Relaxed surfaces of Si4Ti3GeAl (I41/amd)

Miller indices refer to the conventional cell with roughly a = 3.6 Å, c = 81.5 Å. A slab's termination, or an adsorbate's site, needn't be the most stable one. Unless it was free, the lattice is the bulk crystal's, which may come from another functional.

A (001) slab (4 Al, 4 Ge, 16 Si and 12 Ti atoms), relaxed in r2SCAN with the first 27 atoms held:
36
Lattice="3.5906 0 0 0 3.5906 0 0 0 53.6318" pbc="T T F"
Ge 1.795 0 12.136
Al 0 1.795 12.137
Ti 0 0 14.253
Si 1.795 1.795 14.728
Si 1.795 0 16.329
Ti 0 1.795 16.976
Si 0 0 18.951
Si 1.795 1.795 18.951
Ti 1.795 0 20.927
Si 0 1.795 21.574
Si 1.795 1.795 23.174
Ti 0 0 23.649
Al 1.795 0 25.765
Ge 0 1.795 25.767
Ti 1.795 1.795 27.865
Si 0 0 28.405
Si 0 1.795 30.013
Ti 1.795 0 30.552
Ge 0 0 32.651
Al 1.795 1.795 32.652
Ti 0 1.795 34.768
Si 1.795 0 35.243
Si 0 0 36.844
Ti 1.795 1.795 37.491
Si 1.795 0 39.466
Si 0 1.795 39.466
Ti 0 0 41.442
Ti 0 1.795 7.605
Si 1.795 0 7.766
Si 0 0 9.529
Ti 1.795 1.795 10
Si 1.795 1.795 42.091
Si 1.795 0 43.724
Ti 0 1.795 44.149
Al 0 0 46.204
Ge 1.795 1.795 46.376

A (001) slab (4 Al, 4 Ge, 16 Si and 12 Ti atoms), relaxed in r2SCAN with the first 27 atoms held:
36
Lattice="3.5906 0 0 0 3.5906 0 0 0 53.6138" pbc="T T F"
Si 1.795 0 12.048
Si 0 1.795 12.048
Ti 0 0 14.024
Si 1.795 1.795 14.671
Si 1.795 0 16.271
Ti 0 1.795 16.746
Al 0 0 18.862
Ge 1.795 1.795 18.864
Ti 1.795 0 20.962
Si 0 1.795 21.502
Si 1.795 1.795 23.109
Ti 0 0 23.649
Al 1.795 0 25.749
Ge 0 1.795 25.747
Ti 1.795 1.795 27.865
Si 0 0 28.34
Si 0 1.795 29.94
Ti 1.795 0 30.587
Si 0 0 32.563
Si 1.795 1.795 32.563
Ti 0 1.795 34.539
Si 1.795 0 35.186
Si 0 0 36.786
Ti 1.795 1.795 37.261
Ge 1.795 0 39.379
Al 0 1.795 39.377
Ti 0 0 41.477
Ti 0 1.795 7.488
Si 1.795 0 7.634
Si 0 0 9.378
Ti 1.795 1.795 10.069
Si 1.795 1.795 42.021
Si 1.795 0 43.655
Ti 0 1.795 44.149
Al 0 0 46.223
Ge 1.795 1.795 46.314

A (1 1 18) slab (20 Al, 20 Ge, 80 Si and 60 Ti atoms), relaxed in r2SCAN:
180
Lattice="5.0778 0 0 0 46.9636 0 0 0 23.9065" pbc="T T F"
Ge 2.361 14.589 7.13
Ge 1.447 38.071 7.13
Ge 1.483 6.631 7.211
Si 3.754 11.589 7.24
Ge 2.325 30.113 7.211
Si 0.054 35.07 7.24
Si 0.045 3.663 7.288
Al 4.886 14.31 7.311
Si 0.046 19.5 7.28
Si 3.764 27.145 7.288
Al 4 37.792 7.311
Si 3.762 42.982 7.28
Al 4.021 6.38 7.373
Al 4.866 29.862 7.373
Si 3.827 17.528 7.522
Si 1.294 22.245 7.534
Si 5.059 41.009 7.522
Si 2.514 45.726 7.534
Ti 1.262 1.129 7.629
Si 3.823 1.665 7.611
Ti 2.548 9.099 7.574
Si 5.039 9.587 7.571
Ti 1.218 11.88 7.648
Ti 1.25 17.064 7.555
Si 3.83 22.235 7.577
Ti 2.547 24.611 7.629
Si 5.063 25.147 7.611
Ti 1.261 32.581 7.574
Si 3.847 33.069 7.571
Ti 2.59 35.362 7.648
Ti 2.559 40.545 7.555
Si 5.056 45.716 7.577
Ti 2.578 3.978 7.695
Ti 1.23 27.459 7.695
Ti 2.566 19.884 7.791
Ti 1.242 43.365 7.791
Al 2.552 13.281 9.534
Al 1.257 36.763 9.534
Si 2.57 2.365 9.646
Al 1.266 5.373 9.617
Ti 5.074 7.816 9.597
Si 1.231 10.25 9.605
Ti 3.826 15.724 9.561
Si 2.565 18.074 9.575
Si 1.238 25.847 9.646
Al 2.543 28.855 9.617
Ti 3.812 31.297 9.597
Si 2.578 33.732 9.605
Ti 5.061 39.206 9.561
Si 1.243 41.556 9.575
Ge 3.808 5.318 9.713
Ge 0.009 13.209 9.653
Ti 0.019 23.367 9.692
Ge 0 28.8 9.713
Ge 3.8 36.691 9.653
Ti 3.79 46.848 9.692
Ti 0.001 2.831 9.846
Ti 3.796 10.729 9.793
Si 1.297 16.034 9.822
Si 1.276 21.038 9.758
Si 3.817 21.033 9.766
Ti 3.807 26.312 9.846
Ti 0.012 34.211 9.793
Si 2.511 39.516 9.822
Si 2.532 44.52 9.758
Si 5.069 44.515 9.766
Si 2.518 8.201 9.908
Ti 5.075 18.673 9.851
Si 1.29 31.683 9.908
Ti 3.811 42.155 9.851
Si 1.258 0.379 10.008
Si 2.55 23.861 10.008
Si 0.017 16.857 11.716
Si 3.791 40.339 11.716
Si 3.798 9.045 11.801
Ti 1.272 14.436 11.799
Si 0.01 32.526 11.801
Ti 2.537 37.918 11.799
Si 0.002 1.215 11.888
Ti 2.544 6.551 11.853
Ge 2.494 11.977 11.917
Al 5.032 11.978 11.925
Ti 2.552 22.12 11.868
Si 3.807 24.697 11.888
Ti 1.264 30.033 11.853
Ge 1.315 35.458 11.917
Al 3.854 35.459 11.925
Ti 1.256 45.602 11.868
Ge 1.315 4.093 11.989
Al 3.854 4.092 11.981
Si 3.807 14.855 12.018
Ti 2.552 17.432 12.039
Si 1.297 19.776 11.953
Si 3.842 19.776 11.953
Ge 2.494 27.575 11.989
Al 5.032 27.574 11.981
Si 0.002 38.336 12.018
Ti 1.256 40.914 12.039
Si 2.512 43.258 11.953
Si 5.044 43.258 11.953
Ti 2.537 1.634 12.107
Si 0.01 7.025 12.106
Ti 1.264 9.519 12.053
Ti 1.272 25.116 12.107
Si 3.798 30.507 12.106
Ti 2.544 33.001 12.053
Si 0.017 22.694 12.19
Si 3.791 46.176 12.19
Si 2.55 15.69 13.899
Si 1.258 39.172 13.899
Si 1.29 7.869 13.999
Si 2.518 31.35 13.999
Si 2.511 0.036 14.084
Ti 0.012 5.341 14.113
Ti 3.807 13.239 14.06
Si 1.276 18.514 14.149
Si 3.817 18.518 14.141
Ti 5.075 20.879 14.055
Si 1.297 23.518 14.084
Ti 3.796 28.823 14.113
Ti 0.001 36.721 14.06
Si 2.532 41.996 14.149
Si 5.069 42 14.141
Ti 3.811 44.361 14.055
Ge 0 10.752 14.193
Ti 0.019 16.185 14.214
Ge 3.808 34.234 14.193
Ti 3.79 39.667 14.214
Ti 5.061 0.346 14.345
Ge 3.8 2.861 14.253
Si 2.578 5.82 14.302
Ti 3.812 8.254 14.31
Al 2.543 10.697 14.289
Si 1.238 13.705 14.261
Si 2.565 21.478 14.331
Ti 3.826 23.828 14.345
Ge 0.009 26.343 14.253
Si 1.231 29.301 14.302
Ti 5.074 31.736 14.31
Al 1.266 34.179 14.289
Si 2.57 37.186 14.261
Si 1.243 44.96 14.331
Al 1.257 2.789 14.372
Al 2.552 26.271 14.372
Ti 2.566 19.668 16.115
Ti 1.242 43.15 16.115
Ti 1.23 12.092 16.212
Ti 2.578 35.574 16.212
Ti 2.59 4.19 16.258
Si 3.847 6.483 16.335
Ti 1.261 6.971 16.333
Si 5.063 14.405 16.295
Ti 2.547 14.94 16.278
Si 3.83 17.317 16.329
Ti 1.218 27.672 16.258
Si 5.039 29.964 16.335
Ti 2.548 30.453 16.333
Si 3.823 37.886 16.295
Ti 1.262 38.422 16.278
Si 5.056 40.799 16.329
Si 1.294 17.307 16.372
Si 3.827 22.024 16.385
Ti 1.25 22.488 16.351
Si 2.514 40.789 16.372
Si 5.059 45.506 16.385
Ti 2.559 45.97 16.351
Al 4.866 9.69 16.533
Al 4.021 33.172 16.533
Al 4 1.76 16.596
Si 3.764 12.407 16.618
Si 0.046 20.051 16.627
Al 4.886 25.241 16.596
Si 0.045 35.889 16.618
Si 3.762 43.533 16.627
Si 0.054 4.481 16.666
Ge 2.325 9.439 16.695
Si 3.754 27.963 16.666
Ge 1.483 32.921 16.695
Ge 1.447 1.481 16.777
Ge 2.361 24.962 16.777

A (118) slab (20 Al, 20 Ge, 80 Si and 60 Ti atoms), relaxed in r2SCAN with the first 64 atoms held:
180
Lattice="5.0778 0 0 2.5389 42.268 0 0 0 27.0507" pbc="T T F"
Ti 5.078 3.772 11.354
Si 2.539 4.296 11.484
Si 1.269 20.048 11.459
Ti 3.808 20.509 11.573
Si 2.539 36.778 11.677
Si 5.078 36.778 11.677
Ti 1.269 10.778 11.78
Si 3.808 11.24 11.895
Si 5.078 26.991 11.87
Ti 2.539 27.515 12
Al 1.269 1.429 12.082
Ge 3.808 1.431 12.082
Ti 5.078 17.562 12.152
Si 2.539 18.19 12.307
Si 6.347 33.927 12.279
Ti 3.808 34.555 12.435
Ge 2.539 8.418 12.504
Al 5.078 8.419 12.504
Ti 6.347 24.601 12.586
Si 3.808 25.125 12.716
Si 5.078 40.877 12.692
Ti 2.539 41.338 12.806
Si 1.269 15.339 12.909
Si 3.808 15.339 12.909
Ti 5.078 31.607 13.013
Si 3.808 5.552 13.102
Si 2.539 32.069 13.127
Ti 1.269 6.076 13.232
Ge 2.539 22.26 13.315
Al 5.078 22.258 13.314
Ti 6.347 38.391 13.384
Si 2.539 12.488 13.511
Si 3.808 39.019 13.539
Ti 5.078 13.116 13.667
Ge 3.808 29.247 13.736
Al 6.347 29.248 13.737
Ti 2.539 3.162 13.819
Si 5.078 3.686 13.948
Si 3.808 19.438 13.924
Ti 1.269 19.899 14.038
Si 2.539 36.168 14.141
Si 5.078 36.168 14.141
Ti 3.808 10.168 14.245
Si 2.539 26.381 14.335
Si 1.269 10.629 14.359
Ge 1.269 0.821 14.547
Al 3.808 0.819 14.546
Ti 5.078 26.905 14.464
Ti 2.539 16.952 14.616
Si 3.808 33.317 14.744
Si 5.078 17.58 14.772
Ti 6.347 33.945 14.899
Al 2.539 7.809 14.969
Ge 5.078 7.808 14.968
Ti 3.808 23.991 15.051
Si 6.347 24.515 15.181
Si 2.539 40.267 15.156
Ti 5.078 40.728 15.27
Si 1.269 14.729 15.374
Si 3.808 14.729 15.374
Ti 2.539 30.997 15.477
Si 1.269 4.942 15.567
Si 5.078 31.458 15.591
Ti 3.808 5.466 15.697
Ge 2.601 9.473 7.44
Si 6.352 35.227 7.355
Al 5.146 9.776 7.615
Ti 3.81 35.624 7.708
Si 5.186 41.98 7.714
Ti 6.39 25.852 7.836
Si 3.88 26.438 7.764
Ti 0.102 0.106 8.006
Si 3.767 6.923 8.062
Ge 2.298 23.398 8.059
Si 2.521 33.342 8.092
Si 1.294 16.456 8.183
Si 3.85 16.497 8.208
Ti 5.09 32.974 8.242
Al 4.842 23.322 8.305
Ti 1.245 7.281 8.398
Si 2.529 13.822 8.519
Ge 3.889 30.495 8.465
Si 3.862 40.145 8.517
Al 6.438 30.449 8.687
Ti 6.374 39.664 8.675
Si 5.057 4.996 8.899
Ti 5.045 14.324 8.882
Si 3.778 20.626 8.891
Ti 2.546 4.583 8.996
Si 1.204 11.89 9.101
Si 2.562 37.384 9.114
Ge 1.26 2.147 9.227
Ti 6.32 21.05 9.191
Si 2.575 27.76 9.241
Si 5.121 37.383 9.17
Ti 3.737 11.46 9.291
Al 3.794 2.039 9.5
Ti 5.123 28.038 9.537
Si 5.111 18.744 9.605
Ti 2.575 18.148 9.71
Si 3.806 34.503 9.919
Ge 5.076 9.041 10.034
Al 2.545 9.079 9.988
Ti 6.379 35.103 10.028
Ti 3.832 25.252 10.123
Si 6.418 25.752 10.306
Si 2.599 41.421 10.291
Ti 5.103 41.885 10.362
Si 1.273 15.925 10.522
Si 3.801 15.926 10.539
Ti 2.535 32.234 10.531
Si 1.222 6.16 10.69
Ti 3.793 6.677 10.747
Al 2.532 22.894 10.72
Si 5.066 32.599 10.696
Ge 5.077 22.869 10.817
Si 5.112 13.014 11.03
Ti 3.817 39.005 10.958
Al 3.841 29.874 11.129
Si 6.368 39.59 11.146
Ti 2.546 13.703 11.226
Ge 6.379 29.865 11.218
Ge 5.046 21.642 15.833
Ti 3.802 37.803 15.825
Si 5.057 11.917 15.905
Al 2.506 21.632 15.922
Si 6.313 38.493 16.021
Ti 2.53 12.501 16.092
Ge 6.348 28.638 16.234
Ti 5.093 2.562 16.304
Al 3.815 28.612 16.331
Si 2.586 3.079 16.36
Si 1.281 18.908 16.355
Ti 3.812 19.272 16.52
Si 2.547 35.581 16.512
Si 5.075 35.582 16.529
Ti 1.245 9.622 16.688
Si 5.007 25.754 16.744
Si 3.748 10.085 16.76
Ti 2.515 26.254 16.928
Ge 3.81 0.198 17.017
Ti 5.046 16.403 17.022
Al 1.264 0.16 17.062
Si 2.541 17.004 17.131
Ti 3.772 33.358 17.341
Si 6.314 32.763 17.445
Ti 6.302 23.469 17.514
Al 5.092 7.199 17.55
Ge 2.549 7.092 17.823
Si 3.772 23.747 17.809
Ti 2.61 40.047 17.759
Si 1.227 14.124 17.88
Si 3.785 14.123 17.937
Ti 5.105 30.456 17.86
Si 5.143 39.617 17.95
Ti 1.262 4.655 18.055
Si 3.829 4.242 18.151
Si 2.569 30.881 18.16
Ti 6.38 37.182 18.169
Ti 5.051 11.842 18.376
Al 4.987 21.058 18.364
Si 2.485 11.362 18.533
Si 3.819 37.685 18.531
Ge 2.458 21.011 18.586
Ti 2.563 1.958 18.652
Al 6.583 28.185 18.745
Ti 1.257 18.532 18.808
Si 2.497 35.01 18.842
Si 5.053 35.051 18.868
Si 5.119 2.315 18.989
Ti 3.706 9.132 19.044
Si 3.826 18.165 18.958
Ge 4.049 28.109 18.992
Ti 5.035 25.654 19.215
Si 1.162 9.526 19.337
Ti 2.538 15.883 19.343
Si 2.468 25.069 19.287
Al 6.279 41.731 19.436
Ge 3.746 42.033 19.611
Si 5.073 16.279 19.696

A (110) slab (20 Al, 20 Ge, 80 Si and 60 Ti atoms), relaxed in r2SCAN:
180
Lattice="5.0778 0 0 -2.5389 41.0299 0 0 0 26.1251" pbc="T T F"
Si 1.232 2.61 7.328
Ge 1.35 6.991 7.288
Si 1.224 11.06 7.285
Si 3.878 16.35 7.312
Si -1.339 24.68 7.312
Si 1.315 29.97 7.285
Ge 1.189 34.039 7.288
Si 1.307 38.42 7.328
Al 3.894 6.683 7.394
Al -1.355 34.346 7.394
Ti 3.768 11.455 7.497
Ti 1.337 15.966 7.502
Ti 1.202 25.064 7.502
Ti -1.229 29.575 7.497
Ti 3.778 2.055 7.565
Si -1.269 20.515 7.641
Si 1.269 20.515 7.636
Ti -1.239 38.974 7.565
Ge 2.587 13.736 8.073
Ge -0.049 27.294 8.073
Si -0.066 4.319 8.352
Si 2.519 9.304 8.387
Al 0.047 13.695 8.447
Si 2.554 18.072 8.425
Si -0.015 22.958 8.425
Al 2.492 27.335 8.447
Si 0.019 31.726 8.387
Si 2.605 36.711 8.352
Si 0 0 8.513
Si 2.539 0 8.576
Ti 2.466 4.682 8.629
Ti -0.006 8.946 8.641
Ti 2.545 32.084 8.641
Ti 0.073 36.348 8.629
Ti 0 18.564 8.725
Ti 2.539 22.465 8.725
Ti 1.258 2.025 9.944
Si 3.818 2.719 9.926
Al 1.232 6.812 9.876
Ge 3.77 6.84 9.912
Si 3.77 10.99 9.923
Ti 1.259 11.494 9.885
Ti 3.869 15.891 9.898
Si 1.353 16.398 9.929
Si 1.186 24.632 9.929
Ti -1.33 25.139 9.898
Ti 1.28 29.536 9.885
Si -1.232 30.04 9.923
Ge -1.231 34.19 9.912
Al 1.307 34.218 9.876
Si -1.279 38.311 9.926
Ti 1.281 39.005 9.944
Si 1.269 20.515 10.036
Si -1.269 20.515 10.055
Al 2.555 13.697 10.928
Al -0.016 27.333 10.928
Ge 0.013 13.694 11.034
Ge 2.526 27.336 11.034
Si 0 0 11.073
Si 2.539 0 11.086
Ti -0.022 4.722 11.132
Ti 2.507 8.932 11.138
Ti 0.032 32.098 11.138
Ti 2.561 36.308 11.132
Si 2.508 4.268 11.166
Si -0.02 9.411 11.187
Si 0.021 17.902 11.219
Ti 2.563 18.528 11.205
Ti -0.024 22.501 11.205
Si 2.518 23.128 11.219
Si 2.559 31.619 11.187
Si 0.03 36.762 11.166
Ti 3.791 1.998 12.409
Si 1.248 2.654 12.425
Si 1.264 11.06 12.425
Ti 3.815 11.595 12.413
Ti 1.302 15.796 12.418
Si 3.843 16.254 12.439
Si -1.304 24.776 12.439
Ti 1.237 25.234 12.418
Ti -1.276 29.435 12.413
Si 1.274 29.97 12.425
Si 1.291 38.375 12.425
Ti -1.252 39.032 12.409
Ge 1.246 6.827 12.514
Al 3.785 6.826 12.488
Si -1.269 20.515 12.535
Si 1.269 20.515 12.527
Al -1.246 34.203 12.488
Ge 1.292 34.203 12.514
Si 0 0 13.59
Si 2.539 0 13.598
Al 0.024 13.689 13.637
Ge 2.562 13.688 13.611
Ge -0.023 27.342 13.611
Al 2.515 27.341 13.637
Si -0.034 4.261 13.686
Ti 2.507 4.719 13.707
Ti -0.006 8.92 13.712
Si 2.544 9.455 13.7
Si 2.56 17.861 13.7
Ti 0.017 18.517 13.717
Ti 2.522 22.513 13.717
Si -0.021 23.169 13.7
Si -0.005 31.575 13.7
Ti 2.545 32.11 13.712
Ti 0.032 36.311 13.707
Si 2.573 36.769 13.686
Ti 1.245 1.986 14.92
Si 3.787 2.613 14.906
Si 3.828 11.104 14.938
Si -1.29 29.925 14.938
Si -1.248 38.417 14.906
Ti 1.294 39.043 14.92
Ti 1.301 11.583 14.987
Ti 3.83 15.793 14.993
Si 1.3 16.247 14.959
Si 1.269 20.515 15.039
Si 1.239 24.783 14.959
Ti -1.291 25.237 14.993
Ti 1.238 29.447 14.987
Ge 3.795 6.821 15.091
Si -1.269 20.515 15.052
Ge -1.256 34.209 15.091
Al 1.254 6.818 15.198
Al 1.285 34.212 15.198
Si 0 0 16.07
Si 2.539 0 16.089
Si 2.456 4.117 16.196
Ti -0.061 4.624 16.228
Ti 2.55 9.021 16.24
Si 0.038 9.525 16.202
Ge 0.038 13.675 16.213
Al 2.576 13.703 16.249
Si -0.009 17.796 16.199
Ti 2.55 18.49 16.181
Ti -0.011 22.54 16.181
Si 2.548 23.233 16.199
Al -0.037 27.327 16.249
Ge 2.501 27.355 16.213
Si 2.501 31.505 16.202
Ti -0.011 32.009 16.24
Ti 2.6 36.405 16.228
Si 0.083 36.913 16.196
Ti 3.808 1.951 17.4
Ti -1.269 39.079 17.4
Ti 3.814 11.569 17.484
Ti 1.343 15.833 17.496
Si 1.269 20.515 17.549
Ti 1.196 25.197 17.496
Ti -1.275 29.461 17.484
Si -1.269 20.515 17.613
Si 1.254 2.443 17.7
Al 3.761 6.82 17.678
Si 1.289 11.211 17.738
Si 1.25 29.819 17.738
Al -1.222 34.21 17.678
Si 1.285 38.587 17.7
Si 3.874 16.196 17.773
Si -1.335 24.834 17.773
Ge 1.221 6.779 18.053
Ge 1.318 34.251 18.053
Si 0 0 18.484
Si 2.539 0 18.489
Ti 2.471 4.549 18.623
Ti 0.041 9.06 18.628
Ti 0.031 18.459 18.56
Ti 2.508 22.57 18.56
Ti 2.498 31.97 18.628
Ti 0.068 36.481 18.623
Al -0.086 13.831 18.731
Al 2.625 27.198 18.731
Si -0.07 4.165 18.813
Si 2.585 9.455 18.84
Ge 2.458 13.524 18.838
Si 2.576 17.905 18.797
Si -0.037 23.125 18.797
Ge 0.081 27.506 18.838
Si -0.046 31.575 18.84
Si 2.609 36.865 18.813

A (116) slab (20 Al, 20 Ge, 80 Si and 60 Ti atoms), relaxed in r2SCAN with the first 60 atoms held:
180
Lattice="5.0778 0 0 0 41.7309 0 0 0 26.4163" pbc="T T F"
Ge 1.269 6.006 11.569
Al 3.808 6.005 11.569
Ge 0 13.006 11.577
Al 2.539 13.007 11.578
Si 1.269 19.939 11.573
Si 3.808 19.939 11.573
Ge 0 26.871 11.569
Al 2.539 26.87 11.569
Ge 1.269 33.871 11.577
Al 3.808 33.873 11.578
Si 0 40.804 11.573
Si 2.539 40.804 11.573
Si 0 3.225 12.344
Si 1.269 10.18 12.344
Si 0 17.128 12.343
Si 1.269 24.091 12.344
Si 0 31.046 12.344
Si 1.269 37.994 12.343
Ti 2.539 3.692 12.431
Ti 3.808 10.711 12.442
Ti 3.808 24.558 12.431
Ti 2.539 31.577 12.442
Ti 2.539 17.765 12.461
Ti 3.808 38.63 12.461
Ti 1.269 0.784 13.182
Ti 0 7.837 13.2
Ti 1.269 14.856 13.212
Ti 0 21.649 13.182
Ti 1.269 28.703 13.2
Ti 0 35.721 13.212
Si 3.808 1.42 13.3
Si 2.539 8.368 13.299
Si 3.808 15.323 13.299
Si 2.539 22.285 13.3
Si 3.808 29.233 13.299
Si 2.539 36.189 13.299
Al 1.269 5.541 14.065
Ge 3.808 5.543 14.065
Al 0 12.544 14.074
Ge 2.539 12.542 14.073
Si 1.269 19.475 14.069
Si 3.808 19.475 14.069
Al 0 26.407 14.065
Ge 2.539 26.408 14.065
Al 1.269 33.409 14.074
Ge 3.808 33.408 14.073
Si 0 40.341 14.069
Si 2.539 40.341 14.069
Si 2.539 2.762 14.84
Si 3.808 9.717 14.84
Si 2.539 16.665 14.839
Si 3.808 23.627 14.84
Si 2.539 30.583 14.84
Si 3.808 37.53 14.839
Ti 0 3.229 14.927
Ti 1.269 10.248 14.939
Ti 1.269 24.094 14.927
Ti 0 31.113 14.939
Ti 0 17.301 14.957
Ti 1.269 38.167 14.957
Si 0.073 4.031 7.312
Si 1.137 11.09 7.322
Si 0.017 18.104 7.345
Si 1.196 24.896 7.312
Si 0.132 31.955 7.322
Si 1.252 38.969 7.345
Ti 2.606 4.417 7.581
Ti 3.682 11.432 7.587
Ti 3.742 25.283 7.581
Ti 2.665 32.297 7.587
Ti 2.56 18.538 7.686
Ti 3.787 39.403 7.686
Si 3.84 2.228 8.218
Si 2.413 9.228 8.193
Si 3.847 16.275 8.203
Si 2.507 23.094 8.218
Si 3.934 30.094 8.193
Si 2.501 37.14 8.203
Ti 1.273 1.772 8.406
Ti 4.982 8.884 8.375
Ti 1.285 15.913 8.382
Ti 5.075 22.638 8.406
Ti 1.365 29.75 8.375
Ti 5.062 36.778 8.382
Ge 3.775 6.501 8.668
Ge 2.55 13.553 8.661
Ge 2.572 27.366 8.668
Ge 3.797 34.418 8.661
Al 1.231 6.458 8.942
Al 0.039 27.323 8.942
Al 0.019 13.452 8.951
Si 1.241 20.386 9.031
Si 3.798 20.394 8.978
Al 1.251 34.317 8.951
Si 0.028 41.251 9.031
Si 2.55 41.26 8.978
Si 2.582 3.615 9.917
Si 3.731 10.615 9.93
Si 3.765 24.48 9.917
Si 2.616 31.481 9.93
Ti 0.007 4.081 9.96
Ti 1.236 11.094 9.971
Si 2.563 17.558 9.955
Ti 5.057 18.172 10.027
Ti 1.263 24.947 9.96
Ti 0.033 31.959 9.971
Si 3.784 38.423 9.955
Ti 1.29 39.037 10.027
Ti 3.809 1.251 10.73
Ti 2.498 8.321 10.705
Ti 3.833 15.326 10.708
Ti 2.538 22.116 10.73
Ti 3.849 29.187 10.705
Ti 2.514 36.192 10.708
Si 1.28 1.837 10.877
Si 5.03 8.785 10.856
Si 1.293 15.733 10.854
Si 5.067 22.703 10.877
Si 1.317 29.651 10.856
Si 5.055 36.599 10.854
Ti 3.814 0.35 15.668
Ti 2.498 7.402 15.731
Ti 3.812 14.417 15.738
Ti 2.534 21.215 15.668
Ti 3.85 28.268 15.731
Ti 2.536 35.282 15.738
Si 1.255 1.024 15.794
Si 5.064 7.945 15.788
Si 1.245 14.941 15.815
Si 0.014 21.889 15.794
Si 1.283 28.81 15.788
Si 0.025 35.806 15.815
Si 1.278 19.023 16.493
Si 3.806 19.032 16.476
Si 2.541 39.897 16.476
Si 5.07 39.889 16.493
Ge 1.197 5.034 16.567
Al 3.732 5.073 16.61
Ge 0.047 12.039 16.583
Al 2.588 12.088 16.612
Ge 0.072 25.899 16.567
Al 2.615 25.938 16.61
Ge 1.223 32.904 16.583
Al 3.759 32.953 16.612
Ti 2.595 16.859 17.444
Ti 3.752 37.724 17.444
Ti 2.586 2.713 17.462
Ti 3.73 9.733 17.472
Ti 3.761 23.578 17.462
Ti 2.617 30.598 17.472
Si 0.036 2.234 17.617
Si 1.21 9.22 17.585
Si 0.06 16.265 17.631
Si 1.233 23.1 17.617
Si 0.06 30.085 17.585
Si 1.209 37.13 17.631
Ti 5.073 20.721 18.035
Ti 1.274 41.587 18.035
Ti 5.029 6.937 18.081
Ti 1.305 13.951 18.1
Ti 1.319 27.802 18.081
Ti 5.043 34.816 18.1
Si 3.789 0.344 18.372
Si 2.521 7.35 18.411
Si 3.803 14.418 18.415
Si 2.559 21.209 18.372
Si 3.826 28.215 18.411
Si 2.544 35.283 18.415
Si 3.86 18.604 18.846
Si 2.487 39.47 18.846
Si 1.309 18.632 18.864
Si 5.038 39.498 18.864
Ge 4.02 4.38 19.092
Al 1.513 4.894 19.072
Ge 2.26 11.398 19.083
Al 4.75 11.972 19.096
Ge 2.327 25.245 19.092
Al 4.835 25.759 19.072
Ge 4.087 32.264 19.083
Al 1.598 32.838 19.096
